Relaxed surfaces of PRbK2 (Fm-3m)

Miller indices refer to the conventional cell with roughly a = 7.9 Å. A slab's termination, or an adsorbate's site, needn't be the most stable one. Unless it was free, the lattice is the bulk crystal's, which may come from another functional.

A (100) slab (16 K, 8 P and 8 Rb atoms), relaxed in r2SCAN with the first 12 atoms held:
32
Lattice="7.9846 0 0 0 7.9846 0 0 0 31.8692" pbc="T T F"
Rb 0 0 13.938
P 3.992 0 13.938
P 0 3.992 13.938
Rb 3.992 3.992 13.938
K 1.996 1.996 15.935
K 5.988 1.996 15.935
K 1.996 5.988 15.935
K 5.988 5.988 15.935
P 0 0 17.931
Rb 3.992 0 17.931
Rb 0 3.992 17.931
P 3.992 3.992 17.931
K 1.996 1.996 8.218
K 1.996 5.988 8.218
Rb 5.175 0 8.695
Rb 6.802 3.992 8.695
P 0.118 0 9.877
P 3.875 3.992 9.877
K 1.996 1.996 11.779
K 5.988 1.996 11.807
K 1.996 5.988 11.779
K 5.988 5.988 11.807
K 1.996 1.996 20.063
K 5.988 1.996 20.09
K 1.996 5.988 20.063
K 5.988 5.988 20.09
P 4.11 0 21.992
P 7.867 3.992 21.992
Rb 1.183 0 23.174
Rb 2.809 3.992 23.174
K 5.988 1.996 23.651
K 5.988 5.988 23.651

A (100) slab (8 K, 4 P and 4 Rb atoms), relaxed in r2SCAN with the first 8 atoms held:
16
Lattice="5.646 0 0 0 5.646 0 0 0 29.873" pbc="T T F"
Rb 0 0 11.942
P 2.823 2.823 11.942
K 2.823 0 13.938
K 0 2.823 13.938
P 0 0 15.935
Rb 2.823 2.823 15.935
K 2.823 0 17.931
K 0 2.823 17.931
Rb 2.823 2.823 6.987
P 0 0 8.173
K 2.823 0 9.767
K 0 2.823 9.767
Rb 0 0 19.717
P 2.823 2.823 20.018
K 2.823 0 22.152
K 0 2.823 22.152

A (111) slab (12 K, 6 P and 6 Rb atoms), relaxed in r2SCAN with the first 10 atoms held:
24
Lattice="5.646 0 0 0 9.7791 0 0 0 29.7297" pbc="T T F"
Rb 2.823 1.63 12.56
Rb 0 6.519 12.56
K 0 0 13.712
K 2.823 4.89 13.712
P 0 3.26 14.865
P 2.823 8.149 14.865
K 2.823 1.63 16.017
K 0 6.519 16.017
Rb 0 0 17.17
Rb 2.823 4.89 17.17
Rb 0 3.6 8.33
K 0 7.158 8.866
K 2.823 1.237 9.055
P 2.823 4.813 10.213
P 0 0.167 10.414
K 2.823 8.093 11.167
K 0 3.282 11.537
K 0 3.237 18.192
K 2.823 8.205 18.562
P 0 6.353 19.316
P 2.823 1.706 19.516
K 2.823 5.282 20.674
K 0 9.141 20.864
Rb 0 2.92 21.4

A (331) slab (28 K, 14 P and 14 Rb atoms), relaxed in r2SCAN with the first 22 atoms held:
56
Lattice="11.2919 0 0 2.823 12.3051 0 0 0 28.7225" pbc="T T F"
K 2.823 11.01 12.072
K 8.469 11.01 12.072
P 5.646 9.067 12.529
P 11.292 9.067 12.529
K 2.823 7.124 12.987
K 8.469 7.124 12.987
Rb 5.646 5.181 13.445
Rb 11.292 5.181 13.445
K 2.823 3.238 13.903
K 8.469 3.238 13.903
P 5.646 1.295 14.361
P 11.292 1.295 14.361
K 5.646 11.657 14.819
K 11.292 11.657 14.819
Rb 2.823 9.715 15.277
Rb 8.469 9.715 15.277
K 5.646 7.772 15.735
K 11.292 7.772 15.735
P 2.823 5.829 16.193
P 8.469 5.829 16.193
K 5.646 3.886 16.651
K 11.292 3.886 16.651
K 5.611 11.436 7.345
K 11.224 11.777 7.453
Rb 6.319 3.39 8.154
K 10.146 3.115 8.274
K 2.679 2.481 8.484
P 5.507 0.146 8.866
P 0.053 0.15 8.88
Rb 2.626 8.991 9.552
Rb 8.564 8.955 9.566
K 11.317 6.352 10.255
K 5.597 6.522 10.302
P 8.45 4.571 10.693
P 2.852 4.653 10.81
Rb 8.444 0.462 11.004
Rb 5.641 12.267 11.041
K 5.503 2.499 11.318
K 11.438 2.5 11.331
K 0.143 0.092 17.405
K 5.499 0.091 17.392
Rb 8.494 2.128 17.718
Rb 2.828 2.629 17.681
P 5.617 10.242 17.912
P 11.311 10.325 18.03
K 2.872 8.374 18.42
K 8.444 8.543 18.467
Rb 5.843 5.905 19.17
Rb 11.197 5.941 19.157
P 5.593 2.44 19.843
P 11.431 2.445 19.857
K 2.967 0.109 20.239
K 9.614 11.781 20.448
Rb 13.442 11.506 20.568
K 8.537 3.119 21.269
K 2.858 3.459 21.378

A (210) slab (14 K, 7 P and 7 Rb atoms), relaxed in r2SCAN with the first 10 atoms held:
28
Lattice="7.9846 0 0 -3.9923 8.927 0 0 0 28.3979" pbc="T T F"
P 0 7.142 12.414
Rb 3.992 7.142 12.414
K -1.996 4.464 13.306
K 1.996 4.464 13.306
P 0 1.785 14.199
Rb 3.992 1.785 14.199
K -1.996 8.034 15.092
K 1.996 8.034 15.092
Rb 0 5.356 15.984
P 3.992 5.356 15.984
Rb 2.094 1.983 7.7
K 5.686 2.032 8.143
P -0.053 0.149 9.192
K -2.201 6.4 9.46
K 2.047 6.473 9.502
P 3.952 3.66 10.53
Rb 0.082 3.372 10.865
K 2.253 0.767 11.334
K 5.815 0.813 11.487
K 2.169 2.757 16.911
K 5.732 2.804 17.064
Rb -0.082 0.199 17.533
P 0.04 8.838 17.867
K 1.946 6.025 18.896
K -1.791 6.098 18.938
P 0.053 3.422 19.206
K 2.298 1.538 20.254
Rb 5.89 1.588 20.698
